Relaxed structures from a DFT study of interstitial H near the interface of Si3N4 on the polar faces of GaN

They can include metastable forms and reference structures, such as a clean host or a free molecule. Learned potentials proposed many of the starting structures, and made any amorphous part.

A periodic cell (Ga75H22N146Si50, charge +1), relaxed in r2SCAN:
293
Lattice="11.4786 0 0 -0.4415 11.4701 0 -0.2932 -0.2245 23.9293" pbc="T T T"
H 7.227 10.313 0.019
N 10.15 1.235 0.435
N 0.027 6.642 0.535
N 9.171 4.408 0.675
N 1.684 0.435 0.845
N 6.985 1.971 0.801
N 3.833 2.719 0.835
N 0.752 3.575 0.836
N 6.123 4.987 0.758
N 2.163 8.864 0.825
N 10.533 9.644 0.775
N 4.297 11.098 0.782
N 3.055 5.789 0.861
N 8.298 7.361 0.92
N 5.259 8.086 0.889
N 7.41 10.41 1.008
Ga 8.732 2.502 1.234
Ga 0.39 1.675 1.327
Ga 10.126 7.85 1.333
Ga 9.223 10.977 1.304
Ga 6.521 0.278 1.442
Ga 3.371 0.907 1.449
Ga 5.686 3.18 1.396
Ga 2.586 4.096 1.435
Ga 10.931 4.9 1.374
Ga 7.836 5.567 1.446
Ga 4.752 6.271 1.403
Ga 1.779 7.039 1.35
Ga 0.835 10.185 1.376
Ga 6.994 8.621 1.548
Ga 3.913 9.346 1.486
N 0.34 1.747 3.322
N 8.789 2.506 3.264
N 10.932 4.866 3.305
N 1.69 7.098 3.344
N 10.099 7.856 3.302
N 9.213 10.941 3.292
N 6.524 0.2 3.399
N 3.463 0.958 3.408
N 5.644 3.267 3.365
N 2.555 4.012 3.397
N 7.865 5.555 3.372
N 4.809 6.323 3.38
N 3.905 9.371 3.408
N 0.807 10.128 3.357
N 6.998 8.615 3.456
Ga 0.749 3.551 3.817
Ga 7.003 1.998 3.948
Ga 1.672 0.451 3.973
Ga 10.077 1.235 3.982
Ga 3.898 2.744 4.016
Ga 9.188 4.268 3.96
Ga 6.095 5.036 4.012
Ga 3.022 5.818 3.969
Ga -0.055 6.625 3.994
Ga 8.346 7.34 4.005
Ga 5.226 8.091 4.049
Ga 2.12 8.871 4.013
Ga 10.523 9.652 3.967
Ga 7.448 10.429 3.998
Ga 4.337 11.164 4.053
H 1.604 2.789 5.527
N 7.004 1.986 5.923
N 0.892 3.418 5.921
N 9.241 4.255 5.918
N 3.039 5.829 5.943
N -0.046 6.563 5.946
N 8.351 7.336 5.949
N 10.53 9.639 5.932
N 1.675 0.467 5.963
N 10.071 1.204 5.954
N 3.887 2.757 5.982
N 6.123 5.03 5.957
N 5.231 8.105 5.984
N 2.132 8.88 5.964
N 7.446 10.409 5.951
N 4.335 11.168 5.998
Ga 6.556 0.205 6.6
Ga 3.444 0.965 6.637
Ga 8.752 2.479 6.59
Ga 5.682 3.24 6.592
Ga 10.948 4.823 6.591
Ga 7.891 5.549 6.56
Ga 4.811 6.318 6.601
Ga 1.725 7.099 6.598
Ga 10.105 7.873 6.599
Ga 7.008 8.621 6.575
Ga 3.898 9.376 6.613
Ga 0.81 10.142 6.622
Ga 9.199 10.884 6.614
Ga 0.308 1.623 6.705
Ga 2.687 4.106 6.688
N 8.762 2.487 8.537
N 5.67 3.232 8.54
N 11.015 4.767 8.512
N 7.893 5.554 8.492
N 4.798 6.285 8.545
N 1.726 7.084 8.534
N 10.119 7.891 8.543
N 7.004 8.62 8.516
N 3.896 9.353 8.549
N 6.55 0.19 8.559
N 3.444 0.966 8.585
N 0.382 1.712 8.629
N 2.591 4.024 8.595
N 0.819 10.144 8.59
N 9.216 10.898 8.57
Ga 9.212 4.287 9.129
Ga -0.042 6.594 9.141
Ga 8.341 7.347 9.121
Ga 5.241 8.082 9.146
Ga 10.07 1.21 9.225
Ga 6.993 1.972 9.195
Ga 3.914 2.738 9.243
Ga 6.137 5.011 9.162
Ga 3.028 5.816 9.229
Ga 2.14 8.858 9.23
Ga 7.443 10.389 9.195
Ga 4.322 11.136 9.185
Ga 1.716 0.425 9.308
Ga 0.843 3.501 9.261
Ga 10.55 9.67 9.292
N 9.21 4.333 11.045
N 8.35 7.371 11.031
N 6.149 4.978 11.108
N -0.053 6.622 11.053
N 5.25 8.042 11.076
N 4.279 11.089 11.116
N 10.063 1.233 11.15
N 6.997 1.957 11.156
N 3.903 2.75 11.185
N 0.834 3.519 11.242
N 3.013 5.801 11.158
N 2.149 8.827 11.18
N 7.432 10.389 11.158
N 1.72 0.419 11.274
N 10.557 9.735 11.317
Ga 6.479 0.151 11.722
Ga 8.776 2.56 11.706
Ga 10.967 4.86 11.667
Ga 7.879 5.618 11.718
Ga 4.809 6.248 11.715
Ga 10.096 7.889 11.734
Ga 7.003 8.581 11.706
Ga 5.675 3.213 11.79
Ga 1.679 7.047 11.826
Ga 3.936 9.277 11.76
Ga 3.492 0.955 11.882
Ga 0.354 1.702 11.864
Ga 2.611 4.048 11.937
Ga 9.127 10.989 11.888
Ga 0.932 10.094 12.024
H 0.214 1.516 13.399
H 3.737 1.105 13.455
N 6.107 -0.005 13.551
N 8.948 2.947 13.552
N 10.798 5.194 13.589
N 8.087 5.771 13.63
N 5.022 6.095 13.605
N 10.001 7.814 13.627
N 6.987 8.276 13.591
N 1.404 7.12 13.741
N 4.063 8.675 13.743
N 2.956 4.272 13.803
N 9.032 -0.018 13.933
N 5.585 3.127 13.87
H -0.012 4.529 14.015
N 1.569 9.807 13.958
H 6.556 3.379 14.095
Si 9.152 4.568 14.087
H 4.266 9.611 14.129
Si 8.404 7.415 14.151
Si 5.5 7.604 14.199
Si -0.215 6.832 14.27
Si 4.561 4.644 14.363
H 0.452 2.652 14.458
Si 2.387 8.328 14.485
H 9.33 10.958 14.489
Si 5.612 1.323 14.589
Si 6.965 11.163 14.621
Si 8.842 1.708 14.714
N 0.554 3.396 15.153
N 7.266 1.363 15.284
Si 2.178 3.899 15.272
Si 0.897 10.591 15.252
N 1.525 0.799 15.503
N 10.672 10.637 15.675
N 3.372 2.731 15.849
N 9.206 4.321 15.752
N 4.661 0.451 15.905
N 10.103 1.829 15.907
N 5.696 7.64 15.908
N 8.471 7.852 15.855
N 6.592 10.163 15.928
N -0.385 6.782 16.016
N 4.713 4.825 16.091
Si 10.617 3.453 16.177
N 2.807 8.034 16.17
Si -0.098 0.797 16.281
Si 3.023 1.169 16.28
H 9.044 5.108 16.367
N 1.956 5.25 16.398
Si 7.041 8.579 16.445
Si 9.806 7.578 16.899
Si 4.378 7.92 16.903
N 1.29 10.02 16.893
Si 5.274 10.855 16.921
Si 4.54 3.334 16.985
H 6.428 2.056 17.071
Si 3.45 5.386 17.205
Si 0.503 5.746 17.155
Si -0.363 10.189 17.297
N 4.25 9.569 17.532
N 11.077 4.203 17.616
Si 2.513 9.161 17.604
N 5.698 2.353 17.723
H 6.81 6.037 17.837
N 2.594 1.343 17.927
N 10.303 8.908 17.94
N -0.142 0.307 18.002
N 9.397 6.427 18.088
N 4.065 6.691 18.104
N 6.856 0.111 18.174
N 3.496 3.994 18.2
N 7.087 8.758 18.156
H 2.048 0.601 18.339
H 8.742 2.132 18.645
N 0.605 6.741 18.59
Si 7.926 5.984 18.794
Si 2.668 2.723 18.935
Si 7.373 10.351 18.883
N 9.641 2.198 19.117
Si 10.061 3.879 19.053
Si 5.917 1.264 19.153
N 8.354 4.418 19.336
N 2.108 8.845 19.337
Si 10.361 0.677 19.413
Si 10.565 6.505 19.372
N 8.979 10.664 19.504
Si 10.111 9.289 19.643
Si 6.5 8.117 19.721
Si 4.276 6.27 19.827
Si 1.606 7.263 19.94
N 4.977 -0.073 19.955
N 1.293 3.021 19.964
N 3.804 2.295 20.126
N 10.926 4.971 20.079
N 5.426 4.895 20.17
N 7.497 6.853 20.249
N 2.564 5.853 20.274
N 9.898 7.765 20.319
N 4.893 7.916 20.277
N 6.638 9.746 20.32
N 6.396 2.466 20.371
Si 7.11 4.031 20.431
N 2.14 0.313 20.51
Si 1.125 4.649 20.609
N -0.029 9.882 20.6
Si 1.716 10.058 20.584
Si 3.773 0.734 20.795
Si 4.892 3.361 20.753
Si 4.779 9.728 20.805
N 10.985 0.932 21.133
Si 1.126 1.592 21.051
H -0.39 10.694 21.116
Si 8.691 7.37 21.469
H 0.164 8.233 21.519
N 0.704 7.367 21.561
N 3.135 9.87 21.681
Si 7.258 10.088 21.917
N 8.358 0.283 22.14
N 7.356 4.3 22.171
N 0.773 4.829 22.322
N 8.204 8.742 22.327
N 4.511 3.635 22.413
N 9.544 6.024 22.362
N 5.528 10.142 22.41
H 7.552 0.829 22.468
N 4.073 0.935 22.474
Si 9.797 1.258 22.482
N 1.667 2.296 22.54
N 10.115 3.033 22.517
H 5.487 6.126 22.562
Si -0.166 6.239 22.635
Si 8.961 4.396 22.824
Si 5.78 4.726 22.932
Si 3.424 2.403 23.038
Si 0.374 3.352 23.035
Si 4.047 10.824 22.956
H 1.93 8.641 23.732
H 10.168 9.402 23.683
H 7.951 7.296 23.838
H 5.003 7.919 23.798

A periodic cell (Ga75H22N146Si50, net moment 1 μB), relaxed in r2SCAN:
293
Lattice="11.4786 0 0 -0.4415 11.4701 0 -0.2932 -0.2245 23.9293" pbc="T T T"
H 7.259 10.301 0.017
N 10.149 1.222 0.393
N 0.039 6.663 0.497
N 9.157 4.398 0.637
N 1.722 0.401 0.759
N 6.994 1.966 0.793
N 3.848 2.707 0.81
N 0.755 3.574 0.812
N 6.129 4.982 0.753
N 3.071 5.81 0.801
N 2.178 8.859 0.827
N 10.543 9.643 0.783
N 4.31 11.092 0.775
N 8.31 7.357 0.922
N 5.274 8.086 0.891
N 7.423 10.406 1.007
Ga 0.409 1.624 1.241
Ga 8.741 2.5 1.231
Ga 10.912 4.928 1.31
Ga 1.787 7.034 1.345
Ga 10.137 7.849 1.347
Ga 9.235 10.975 1.316
Ga 6.532 0.274 1.441
Ga 3.376 0.9 1.439
Ga 5.695 3.172 1.402
Ga 2.621 4.112 1.374
Ga 7.845 5.56 1.45
Ga 4.757 6.271 1.405
Ga 0.852 10.18 1.379
Ga 3.924 9.342 1.49
Ga 7.006 8.617 1.556
N 0.344 1.666 3.202
N 10.913 4.899 3.208
N 8.805 2.509 3.259
N 2.601 4.014 3.315
N 1.696 7.085 3.339
N 10.109 7.86 3.311
N 9.216 10.942 3.298
N 6.533 0.199 3.397
N 3.468 0.952 3.394
N 5.653 3.258 3.365
N 7.871 5.549 3.374
N 4.808 6.317 3.378
N 3.912 9.367 3.41
N 0.822 10.125 3.355
N 7.003 8.613 3.46
Ga 0.759 3.511 3.588
Ga 1.678 0.457 3.979
Ga 10.107 1.246 3.978
Ga 7.019 2 3.952
Ga 3.889 2.741 4.015
Ga 9.226 4.274 3.967
Ga 6.1 5.03 4.013
Ga 3.016 5.795 3.977
Ga -0.052 6.598 3.999
Ga 8.355 7.335 4.011
Ga 2.124 8.859 4.014
Ga 10.534 9.655 3.972
Ga 7.456 10.429 4.004
Ga 5.229 8.083 4.052
Ga 4.343 11.163 4.051
H 0.787 3.462 5.373
N 7.024 1.988 5.928
N 9.236 4.28 5.931
N 10.536 9.649 5.936
N 1.686 0.46 5.963
N 10.117 1.226 5.956
N 3.906 2.749 5.976
N 6.119 5.032 5.958
N 3.027 5.791 5.95
N -0.063 6.569 5.957
N 8.349 7.344 5.955
N 5.23 8.098 5.987
N 2.134 8.866 5.967
N 7.457 10.415 5.957
N 4.342 11.165 5.998
N 0.836 3.497 6.423
Ga 6.564 0.211 6.598
Ga 3.446 0.971 6.629
Ga 8.782 2.494 6.588
Ga 5.688 3.24 6.59
Ga 7.888 5.552 6.562
Ga 4.792 6.305 6.598
Ga 1.716 7.076 6.598
Ga 10.109 7.88 6.599
Ga 7.009 8.625 6.574
Ga 3.898 9.372 6.61
Ga 0.818 10.143 6.623
Ga 9.217 10.91 6.608
Ga 0.373 1.653 6.744
Ga 2.659 4.04 6.71
Ga 10.946 4.829 6.686
N 8.771 2.497 8.545
N 5.676 3.234 8.545
N 7.881 5.565 8.502
N 4.793 6.293 8.547
N 1.721 7.084 8.542
N 7.002 8.626 8.518
N 6.552 0.194 8.561
N 3.447 0.969 8.588
N 2.618 4.027 8.647
N 10.976 4.813 8.623
N 10.114 7.909 8.552
N 3.897 9.357 8.551
N 0.826 10.147 8.6
N 9.217 10.91 8.572
N 0.39 1.692 8.692
Ga 8.34 7.354 9.123
Ga 5.241 8.085 9.141
Ga 10.076 1.217 9.237
Ga 7.002 1.978 9.191
Ga 9.193 4.301 9.161
Ga 6.13 5.018 9.159
Ga 3.027 5.816 9.235
Ga -0.05 6.619 9.171
Ga 2.141 8.856 9.227
Ga 7.448 10.395 9.188
Ga 4.324 11.141 9.178
Ga 1.724 0.426 9.332
Ga 3.921 2.74 9.257
Ga 0.841 3.513 9.264
Ga 10.55 9.684 9.289
N 8.349 7.376 11.038
N 9.191 4.338 11.078
N 6.144 4.985 11.111
N -0.054 6.643 11.083
N 5.25 8.047 11.077
N 4.281 11.092 11.116
N 10.058 1.239 11.168
N 6.996 1.958 11.16
N 3.908 2.749 11.205
N 3.011 5.811 11.171
N 2.151 8.833 11.185
N 7.436 10.391 11.156
N 1.734 0.425 11.31
N 0.83 3.527 11.263
N 10.559 9.746 11.324
Ga 6.484 0.151 11.714
Ga 8.77 2.562 11.719
Ga 10.96 4.869 11.663
Ga 7.87 5.626 11.727
Ga 4.805 6.253 11.714
Ga 10.093 7.903 11.741
Ga 7.002 8.587 11.705
Ga 5.681 3.22 11.793
Ga 1.68 7.055 11.835
Ga 3.937 9.28 11.755
Ga 3.509 0.96 11.889
Ga 0.352 1.711 11.873
Ga 2.607 4.053 11.935
Ga 9.127 10.995 11.889
Ga 0.934 10.098 12.027
H 0.196 1.514 13.408
N 6.104 -0.028 13.542
H 3.837 1.13 13.477
N 8.936 2.949 13.566
N 10.789 5.2 13.594
N 8.08 5.778 13.641
N 5.019 6.096 13.606
N 9.997 7.823 13.636
N 6.984 8.281 13.594
N 4.061 8.673 13.746
N 2.955 4.271 13.805
N 1.402 7.122 13.751
N 9.023 -0.017 13.941
N 5.585 3.132 13.869
H -0.018 4.535 14.011
N 1.574 9.808 13.963
H 6.554 3.373 14.107
Si 9.145 4.572 14.091
H 4.266 9.611 14.127
Si 8.401 7.42 14.152
Si 5.498 7.605 14.197
Si -0.22 6.835 14.269
H 0.442 2.654 14.447
Si 4.561 4.642 14.358
Si 2.386 8.328 14.487
H 9.321 10.958 14.493
Si 5.572 1.307 14.556
Si 6.955 11.162 14.619
Si 8.823 1.706 14.718
N 0.549 3.39 15.15
N 7.24 1.359 15.272
Si 2.174 3.895 15.267
Si 0.895 10.591 15.251
N 1.518 0.798 15.498
N 10.67 10.634 15.673
N 3.366 2.724 15.844
N 9.199 4.323 15.757
N 4.647 0.436 15.899
N 10.09 1.827 15.91
N 5.694 7.636 15.907
N 8.469 7.856 15.857
N 6.585 10.16 15.925
N -0.389 6.783 16.015
N 4.712 4.82 16.088
Si 10.61 3.45 16.171
N 2.804 8.033 16.173
Si -0.106 0.796 16.274
Si 3.017 1.162 16.275
H 9.052 5.114 16.37
N 1.952 5.245 16.395
Si 7.037 8.577 16.441
Si 9.805 7.58 16.896
Si 4.375 7.916 16.902
N 1.29 10.023 16.893
Si 5.268 10.851 16.915
H 6.414 2.039 17.047
Si 4.537 3.327 16.976
Si 0.499 5.743 17.148
Si 3.448 5.38 17.199
Si -0.363 10.19 17.295
N 4.249 9.565 17.532
N 11.074 4.2 17.609
Si 2.512 9.16 17.6
N 5.693 2.342 17.709
H 6.808 6.04 17.827
N 2.589 1.337 17.922
N 10.305 8.908 17.937
N -0.145 0.308 17.997
N 9.395 6.428 18.083
N 4.063 6.685 18.097
N 6.856 0.107 18.165
N 3.494 3.987 18.192
N 7.085 8.754 18.151
H 2.044 0.596 18.336
H 8.738 2.13 18.633
N 0.602 6.739 18.581
Si 7.923 5.984 18.785
Si 2.664 2.718 18.927
Si 7.37 10.347 18.876
Si 10.056 3.877 19.042
Si 5.916 1.259 19.14
N 9.636 2.196 19.108
N 8.348 4.416 19.32
N 2.106 8.841 19.329
Si 10.356 0.676 19.406
Si 10.564 6.505 19.367
N 8.976 10.662 19.494
Si 10.107 9.289 19.639
Si 6.497 8.113 19.714
Si 4.273 6.265 19.818
N 4.974 -0.077 19.939
N 1.286 3.016 19.948
Si 1.606 7.259 19.928
N 3.797 2.292 20.121
N 10.922 4.969 20.066
N 5.422 4.89 20.15
N 7.493 6.849 20.241
N 2.562 5.847 20.259
N 9.892 7.764 20.31
N 4.889 7.911 20.268
N 6.633 9.742 20.31
N 6.391 2.463 20.354
Si 7.103 4.03 20.414
N 2.138 0.307 20.499
Si 1.121 4.644 20.595
N -0.032 9.879 20.594
Si 1.714 10.053 20.579
Si 4.888 3.358 20.741
Si 3.772 0.728 20.783
Si 4.775 9.724 20.797
Si 1.124 1.587 21.038
N 10.983 0.926 21.117
H -0.39 10.694 21.108
N 0.705 7.365 21.536
Si 8.687 7.366 21.462
H 0.169 8.233 21.499
N 3.134 9.866 21.671
Si 7.252 10.087 21.907
N 8.345 0.283 22.109
N 7.35 4.297 22.148
N 0.77 4.829 22.303
N 9.541 6.019 22.342
N 8.2 8.741 22.315
H 7.542 0.827 22.447
N 4.513 3.631 22.399
N 5.524 10.135 22.398
N 4.081 0.927 22.457
Si 9.786 1.253 22.464
N 1.67 2.296 22.52
N 10.113 3.03 22.487
H 5.488 6.117 22.551
Si -0.164 6.244 22.618
Si 8.954 4.389 22.799
Si 5.781 4.719 22.93
Si 3.432 2.393 23.021
Si 0.373 3.351 23.015
Si 4.048 10.818 22.953
H 1.942 8.639 23.735
H 10.182 9.402 23.691
H 7.962 7.29 23.841
H 5.017 7.917 23.8

A periodic cell (Ga75H22N146Si50, net moment 1 μB), relaxed in r2SCAN:
293
Lattice="11.4786 0 0 -0.4415 11.4701 0 -0.2932 -0.2245 23.9293" pbc="T T T"
H 7.247 10.305 0.015
N 10.166 1.233 0.427
N 0.038 6.641 0.527
N 9.183 4.409 0.672
N 1.695 0.431 0.827
N 7 1.969 0.788
N 3.846 2.715 0.826
N 0.766 3.573 0.829
N 6.135 4.984 0.755
N 3.067 5.793 0.844
N 2.174 8.863 0.818
N 10.543 9.641 0.771
N 4.308 11.095 0.775
N 8.306 7.361 0.916
N 5.271 8.086 0.882
N 7.422 10.409 1.004
Ga 8.745 2.502 1.241
Ga 0.406 1.673 1.329
Ga 1.788 7.038 1.347
Ga 10.136 7.847 1.335
Ga 9.237 10.977 1.305
Ga 6.534 0.278 1.44
Ga 3.379 0.902 1.443
Ga 5.7 3.174 1.397
Ga 2.602 4.098 1.422
Ga 10.946 4.894 1.39
Ga 7.849 5.566 1.449
Ga 4.762 6.27 1.401
Ga 0.845 10.183 1.374
Ga 3.922 9.343 1.483
Ga 7.003 8.62 1.551
N 0.366 1.745 3.318
N 8.805 2.511 3.267
N 10.97 4.848 3.316
N 1.697 7.095 3.338
N 10.106 7.855 3.301
N 9.226 10.944 3.29
N 6.538 0.202 3.395
N 3.478 0.949 3.397
N 5.661 3.262 3.361
N 2.603 4.014 3.377
N 7.877 5.556 3.372
N 4.82 6.322 3.375
N 3.914 9.368 3.403
N 0.818 10.126 3.352
N 7.004 8.619 3.456
Ga 0.836 3.535 3.848
Ga 1.688 0.449 3.973
Ga 10.097 1.237 3.977
Ga 7.022 1.999 3.955
Ga 3.913 2.729 4.008
Ga 9.211 4.278 3.971
Ga 6.105 5.032 4.01
Ga 3.031 5.82 3.962
Ga -0.05 6.617 3.999
Ga 8.353 7.342 4.01
Ga 5.233 8.088 4.05
Ga 2.128 8.866 4.011
Ga 10.533 9.652 3.969
Ga 7.46 10.432 4
Ga 4.352 11.158 4.048
H 11.233 3.1 5.63
N 7.011 1.989 5.93
N 0.675 3.492 5.889
N 9.222 4.285 5.936
N 2.995 5.783 5.936
N 10.531 9.66 5.933
N 1.713 0.427 5.956
N 10.116 1.235 5.963
N 3.884 2.733 5.967
N 6.104 5.029 5.955
N -0.066 6.621 5.952
N 8.339 7.346 5.954
N 5.221 8.089 5.986
N 2.142 8.866 5.962
N 7.454 10.414 5.955
N 4.352 11.156 5.994
Ga 6.565 0.208 6.603
Ga 3.462 0.947 6.631
Ga 8.76 2.497 6.601
Ga 5.676 3.241 6.592
Ga 2.634 4.026 6.624
Ga 10.926 4.909 6.647
Ga 7.869 5.559 6.564
Ga 4.779 6.299 6.597
Ga 1.713 7.092 6.598
Ga 10.088 7.903 6.604
Ga 6.999 8.624 6.577
Ga 3.9 9.37 6.614
Ga 0.818 10.12 6.628
Ga 9.207 10.909 6.613
Ga 0.407 1.571 6.726
N 8.756 2.499 8.549
N 5.656 3.236 8.543
N 2.556 4.009 8.55
N 7.872 5.566 8.502
N 4.777 6.284 8.543
N 1.713 7.088 8.538
N 6.991 8.626 8.521
N 6.547 0.194 8.564
N 3.443 0.961 8.584
N 0.391 1.712 8.643
N 10.986 4.802 8.565
N 10.104 7.908 8.553
N 3.89 9.356 8.553
N 0.818 10.146 8.601
N 9.212 10.91 8.574
Ga 9.19 4.303 9.145
Ga 8.329 7.355 9.127
Ga 5.231 8.08 9.145
Ga 10.068 1.221 9.223
Ga 6.985 1.978 9.197
Ga 3.894 2.74 9.228
Ga 6.12 5.017 9.162
Ga 3.006 5.803 9.206
Ga -0.056 6.619 9.162
Ga 2.136 8.857 9.235
Ga 7.441 10.394 9.195
Ga 4.322 11.136 9.185
Ga 1.722 0.423 9.326
Ga 0.819 3.514 9.263
Ga 10.543 9.682 9.297
N 8.344 7.375 11.041
N 9.194 4.34 11.064
N 6.138 4.984 11.111
N 3.001 5.796 11.146
N -0.06 6.636 11.073
N 5.244 8.043 11.08
N 4.275 11.092 11.121
N 10.059 1.24 11.155
N 6.989 1.96 11.163
N 3.892 2.756 11.178
N 0.823 3.526 11.249
N 2.147 8.829 11.189
N 7.43 10.392 11.162
N 1.723 0.425 11.299
N 10.556 9.744 11.328
Ga 6.478 0.151 11.72
Ga 8.767 2.564 11.711
Ga 10.955 4.869 11.665
Ga 7.866 5.624 11.725
Ga 4.794 6.25 11.709
Ga 10.088 7.901 11.741
Ga 6.997 8.585 11.708
Ga 5.667 3.219 11.783
Ga 1.676 7.049 11.827
Ga 3.933 9.279 11.761
Ga 3.499 0.964 11.88
Ga 0.346 1.709 11.87
Ga 2.6 4.05 11.934
Ga 9.125 10.994 11.889
Ga 0.928 10.096 12.031
H 0.198 1.532 13.407
N 6.101 -0.02 13.549
H 3.815 1.138 13.465
N 8.939 2.949 13.561
N 10.79 5.197 13.595
N 8.078 5.774 13.641
N 5.009 6.098 13.603
N 9.997 7.817 13.636
N 6.982 8.277 13.597
N 1.403 7.12 13.748
N 2.95 4.269 13.803
N 4.06 8.674 13.751
N 9.021 -0.01 13.947
N 5.578 3.133 13.866
H -0.019 4.532 14.013
N 1.573 9.806 13.969
H 6.549 3.376 14.092
Si 9.145 4.57 14.091
H 4.264 9.611 14.133
Si 8.4 7.417 14.154
Si 5.496 7.604 14.199
Si -0.219 6.833 14.271
Si 4.557 4.643 14.357
H 0.443 2.656 14.454
Si 2.386 8.327 14.49
H 9.32 10.962 14.495
Si 5.576 1.315 14.565
Si 6.954 11.169 14.624
Si 8.825 1.709 14.72
N 0.549 3.393 15.156
N 7.241 1.367 15.278
Si 2.174 3.897 15.271
Si 0.896 10.591 15.257
N 1.518 0.799 15.503
N 10.671 10.635 15.679
N 3.367 2.727 15.848
N 9.201 4.323 15.758
N 4.648 0.441 15.905
N 10.091 1.83 15.914
N 5.695 7.637 15.91
N 8.47 7.855 15.86
N 6.585 10.163 15.929
N -0.386 6.784 16.019
N 4.711 4.823 16.087
Si 10.611 3.453 16.178
N 2.804 8.032 16.177
Si -0.106 0.798 16.28
Si 3.017 1.165 16.28
H 9.047 5.114 16.37
N 1.955 5.247 16.399
Si 7.038 8.579 16.444
Si 9.807 7.58 16.9
Si 4.377 7.917 16.906
N 1.292 10.025 16.9
Si 5.269 10.854 16.92
Si 4.54 3.33 16.979
H 6.419 2.045 17.054
Si 3.451 5.384 17.203
Si 0.503 5.745 17.154
Si -0.362 10.192 17.301
N 4.25 9.566 17.535
N 11.075 4.203 17.615
Si 2.513 9.16 17.605
N 5.696 2.347 17.714
H 6.813 6.039 17.836
N 2.59 1.343 17.927
N 10.306 8.909 17.943
N -0.144 0.311 18.002
N 9.399 6.429 18.089
N 4.068 6.687 18.103
N 6.858 0.11 18.17
N 3.499 3.991 18.197
N 7.089 8.757 18.155
H 2.044 0.603 18.341
H 8.746 2.132 18.639
N 0.608 6.74 18.589
Si 7.928 5.984 18.794
Si 2.671 2.723 18.933
Si 7.375 10.351 18.879
Si 5.92 1.264 19.146
N 9.642 2.198 19.118
Si 10.063 3.879 19.052
N 8.356 4.418 19.332
N 2.11 8.842 19.337
Si 10.363 0.679 19.415
Si 10.569 6.506 19.373
N 8.981 10.665 19.503
Si 10.113 9.29 19.646
Si 6.504 8.117 19.72
Si 4.28 6.268 19.825
N 4.979 -0.073 19.947
Si 1.61 7.26 19.94
N 1.296 3.021 19.959
N 3.808 2.294 20.122
N 10.929 4.97 20.076
N 5.431 4.894 20.162
N 7.5 6.853 20.248
N 2.569 5.851 20.27
N 9.902 7.765 20.318
N 4.897 7.915 20.273
N 6.641 9.747 20.316
N 6.4 2.465 20.363
Si 7.117 4.029 20.43
N 2.144 0.312 20.506
Si 1.128 4.647 20.607
N -0.026 9.883 20.6
Si 1.72 10.057 20.584
Si 4.897 3.36 20.749
Si 3.778 0.732 20.791
Si 4.783 9.729 20.801
Si 1.131 1.592 21.048
N 10.991 0.931 21.127
H -0.385 10.698 21.113
Si 8.696 7.367 21.469
H 0.171 8.23 21.516
N 0.71 7.364 21.555
N 3.14 9.871 21.675
Si 7.262 10.091 21.914
N 8.364 0.283 22.138
N 7.365 4.296 22.166
N 0.778 4.827 22.317
N 8.208 8.743 22.318
N 4.52 3.634 22.407
N 9.549 6.023 22.356
N 5.533 10.142 22.402
H 7.564 0.824 22.491
N 4.082 0.934 22.466
Si 9.806 1.255 22.488
N 1.677 2.297 22.531
N 10.124 3.032 22.51
H 5.498 6.118 22.555
Si -0.159 6.237 22.638
Si 8.971 4.394 22.826
Si 5.79 4.721 22.934
Si 3.433 2.401 23.034
Si 0.381 3.35 23.033
Si 4.055 10.823 22.955
H 1.939 8.64 23.725
H 10.18 9.402 23.678
H 7.955 7.293 23.835
H 5.017 7.918 23.791
